Relaxed structures from a DFT study of the aqueous cleavage of the Si-Si bond of Si(OH)2-Si on an edge of a ten-atom cage cut from silicon and capped with H, as on a (100) face (a cluster model of silicon) by water; 3 further explicit waters

They can include metastable forms and fragments. Learned potentials proposed many of the starting structures.

The products' complex (24 H, 6 O and 10 Si atoms, singlet), relaxed in B3LYP-D4 in a continuum of water:
40
pbc="F F F"
O -2.263 -2.376 -2.542
Si -2.151 -2.061 -0.939
O -2.246 -3.504 -0.145
Si -0.132 -1.063 -0.295
Si 0.27 -1.484 1.98
Si 1.989 -0.173 2.895
Si 1.536 2.094 2.485
Si 1.481 2.483 0.171
Si -0.284 1.235 -0.744
Si 3.562 1.936 -0.769
Si 4.208 -0.274 -0.311
Si 4.088 -0.713 1.993
O -3.452 0.216 1.793
O -2.454 -0.248 -4.18
O -3.984 1.015 -2.305
O -3.419 -1.071 -0.559
H 3.324 -1.217 -1.044
H -2.996 -4.092 -0.332
H 0.988 -1.641 -1.085
H -0.979 -1.201 2.742
H 0.582 -2.93 2.158
H 2.036 -0.411 4.368
H 0.223 2.463 3.085
H 2.583 2.942 3.122
H 1.22 3.932 -0.08
H -1.551 1.738 -0.141
H -0.368 1.453 -2.214
H 4.589 2.848 -0.189
H 3.533 2.167 -2.24
H 5.604 -0.491 -0.786
H 4.404 -2.145 2.258
H 5.121 0.113 2.679
H -3.014 -0.297 2.491
H -2.885 0.996 1.675
H -3.03 0.312 -3.601
H -3.57 1.81 -1.936
H -2.328 -1.615 -3.183
H -2.981 -0.422 -4.975
H -3.433 -0.634 0.337
H -3.821 0.31 -1.635

An intermediate (24 H, 6 O and 10 Si atoms, singlet), relaxed in B3LYP-D4 in a continuum of water:
40
pbc="F F F"
O 0.041 2.24 0.634
Si 1.418 1.713 1.374
O 2.734 2.593 0.913
Si 1.767 -0.591 1.148
Si -0.286 -1.74 1.234
Si -1.17 -2.433 -0.829
Si 0.567 -3.481 -2.007
Si 2.139 -1.847 -2.611
Si 3.195 -1.121 -0.648
Si 1.1 -0.053 -3.715
Si -0.432 1.059 -2.315
Si -2.005 -0.681 -2.153
O -3.773 0.475 1.187
O -1.35 2.258 4.133
O -2.274 2.484 1.77
O 1.141 2.14 2.953
H -0.09 1.907 -0.328
H 3.214 2.345 0.108
H 2.515 -0.958 2.39
H -0.064 -2.962 2.062
H -1.258 -0.892 1.982
H -2.225 -3.445 -0.514
H 0.022 -4.137 -3.231
H 1.207 -4.55 -1.186
H 3.199 -2.476 -3.459
H 4.043 0.076 -0.924
H 4.112 -2.194 -0.163
H 0.561 -0.618 -4.995
H 2.218 0.848 -4.145
H -1.126 1.896 -3.378
H -2.497 -1.338 -3.409
H -3.269 -0.223 -1.483
H -3.467 -0.308 1.674
H -3.668 0.237 0.248
H -1.433 3.054 4.681
H -2.012 2.416 2.765
H -2.856 1.674 1.532
H -1.391 2.395 1.273
H 1.86 2.005 3.591
H -0.407 2.232 3.841

An intermediate (24 H, 6 O and 10 Si atoms, singlet), relaxed in B3LYP-D4 in a continuum of water:
40
pbc="F F F"
O 0.493 0.517 -3.632
Si 0.706 0.125 -2.065
O 1.914 1.058 -1.503
Si -1.289 0.164 -0.849
Si -1.731 2.393 -0.244
Si -1.012 2.955 1.917
Si -2.039 1.411 3.354
Si -0.982 -0.661 3.066
Si -1.395 -1.429 0.885
Si 1.311 -0.4 3.5
Si 2.331 0.839 1.779
Si 1.322 2.925 2.208
O 1.33 -1.483 -2.086
O 0.148 -3.153 -3.485
O -1.267 -1.213 -4.811
O 2.475 -2.17 0.048
H -0.17 -0.009 -4.145
H 2.114 0.973 -0.523
H -2.315 -0.247 -1.857
H -3.205 2.602 -0.317
H -1.113 3.279 -1.271
H -1.555 4.32 2.199
H -3.501 1.322 3.07
H -1.892 1.849 4.773
H -1.606 -1.665 3.982
H -0.486 -2.56 0.545
H -2.785 -1.971 0.842
H 1.878 -1.783 3.59
H 1.402 0.142 4.895
H 3.668 1.119 2.44
H 1.527 3.484 3.584
H 1.853 3.984 1.292
H 2.496 -1.311 0.54
H 1.791 -1.85 -1.219
H -0.413 -2.585 -4.071
H 0.751 -3.634 -4.075
H -2.176 -1.101 -4.487
H -1.342 -1.236 -5.779
H 0.856 -2.248 -2.672
H 1.906 -2.748 0.584

A reactant or product on its own (18 H, 3 O and 10 Si atoms, singlet), relaxed in B3LYP-D4 in a continuum of water:
31
pbc="F F F"
O 0.557 -1.668 -4.717
Si 0.247 -0.691 -3.426
O -1.174 0.064 -3.801
O 1.506 0.361 -3.323
Si 0.2 -1.846 -1.382
Si -1.824 -1.47 -0.255
Si -2.028 0.749 0.522
Si -2.057 0.704 2.868
Si -0.034 -0.197 3.645
Si 1.756 1.136 2.912
Si 1.788 1.124 0.565
Si -0.224 2.079 -0.175
Si 2.035 -1.122 -0.116
H -0.103 -2.33 -4.974
H -1.557 0.702 -3.179
H 1.675 0.98 -4.051
H 0.327 -3.302 -1.681
H -1.912 -2.397 0.907
H -2.959 -1.781 -1.167
H -3.302 1.329 0.008
H -2.214 2.085 3.405
H -3.209 -0.11 3.346
H -0.04 -0.313 5.13
H 0.125 -1.565 3.078
H 1.575 2.521 3.429
H 3.045 0.61 3.443
H 2.94 1.925 0.059
H -0.238 2.216 -1.656
H -0.362 3.443 0.408
H 3.279 -1.266 -0.92
H 2.183 -1.973 1.097
